Relaxed structures: Re(0001) on In2O3(0001) (corundum structure)

The metal film is strained to fit the substrate, and the learned potential PET-MAD placed it. DFT then relaxed the substrate's upper half and the film's two nearest planes, with the rest of the film rigid.

The substrate's slab alone (24 In and 36 O atoms), relaxed in r2SCAN+rVV10:
60
Lattice="8.2459 4.7608 0 0 9.5216 0 0 0 28.6604" pbc="T T F"
In 2.747 1.589 5.5
In 5.496 6.35 5.5
In 8.244 11.11 5.5
O 0.769 1.693 5.641
O 3.828 3.248 5.644
O 0.897 4.583 5.643
O 6.395 4.583 5.643
O 3.518 6.454 5.641
O 1.079 8.009 5.644
O 6.577 8.009 5.644
O 3.646 9.344 5.643
O 6.266 11.215 5.641
In -0.001 0.001 6.588
In 2.748 4.762 6.588
In 5.497 9.523 6.588
In 0 3.174 7.047
In 5.497 3.174 7.047
In 2.749 7.935 7.047
O 1.918 3.316 8.079
O 4.413 4.763 8.082
O 1.915 6.201 8.082
O 7.412 6.201 8.082
O 4.667 8.077 8.079
O 1.664 9.524 8.082
O 7.161 9.524 8.082
O 4.664 10.962 8.082
O 7.415 12.838 8.079
In 2.749 1.587 8.978
In 0 6.348 8.978
In 5.497 6.348 8.978
In -0.001 -0.001 9.599
In 2.748 4.76 9.599
In 5.497 9.521 9.599
O 1.077 1.575 10.532
O 3.573 3.038 10.533
O 0.844 4.904 10.532
O 6.341 4.904 10.532
O 3.825 6.336 10.532
O 0.824 7.799 10.533
O 6.322 7.799 10.533
O 3.593 9.665 10.532
O 6.574 11.097 10.532
In 2.747 7.932 11.558
In 8.244 7.932 11.558
In 5.496 12.693 11.558
In 5.495 6.345 12.024
In 2.747 11.106 12.024
In 8.244 11.106 12.024
O 1.664 3.098 12.954
O 4.726 4.651 12.953
O 1.85 6.526 12.953
O 7.347 6.526 12.953
O 4.413 7.858 12.954
O 1.977 9.412 12.953
O 7.474 9.412 12.953
O 4.599 11.287 12.953
O 7.161 12.619 12.954
In 2.746 4.758 13.069
In 5.495 9.519 13.069
In 8.244 14.279 13.069

The strained film alone (52 Re atoms), relaxed in r2SCAN+rVV10:
52
Lattice="8.2459 4.7608 0 0 9.5216 0 0 0 28.6604" pbc="T T F"
Re 0.807 2.445 15.319
Re 5.247 3.543 15.319
Re 2.71 4.276 15.319
Re 0.173 5.008 15.319
Re 7.15 5.374 15.319
Re 4.613 6.107 15.319
Re 2.076 6.839 15.319
Re 6.516 7.938 15.319
Re 3.979 8.67 15.319
Re 1.441 9.403 15.319
Re 5.882 10.501 15.319
Re 3.344 11.234 15.319
Re 7.785 12.332 15.319
Re 1.864 1.347 17.48
Re 3.767 3.178 17.48
Re 1.23 3.91 17.48
Re 5.67 5.009 17.48
Re 3.133 5.741 17.48
Re 0.596 6.474 17.48
Re 7.573 6.84 17.48
Re 5.036 7.572 17.48
Re 2.499 8.305 17.48
Re 6.939 9.403 17.48
Re 4.402 10.136 17.48
Re 6.304 11.967 17.48
Re 8.207 13.798 17.48
Re 0.807 2.445 19.84
Re 5.247 3.544 19.84
Re 2.71 4.276 19.84
Re 0.173 5.009 19.84
Re 7.15 5.375 19.84
Re 4.613 6.107 19.84
Re 2.076 6.84 19.84
Re 6.516 7.939 19.84
Re 3.979 8.671 19.84
Re 1.442 9.403 19.84
Re 5.882 10.502 19.84
Re 3.344 11.234 19.84
Re 7.785 12.333 19.84
Re 1.864 1.347 22.064
Re 3.767 3.178 22.064
Re 1.23 3.91 22.064
Re 5.67 5.009 22.064
Re 3.133 5.741 22.064
Re 0.596 6.474 22.064
Re 7.573 6.84 22.064
Re 5.036 7.572 22.064
Re 2.499 8.305 22.064
Re 6.939 9.403 22.064
Re 4.402 10.136 22.064
Re 6.305 11.967 22.064
Re 8.207 13.798 22.064
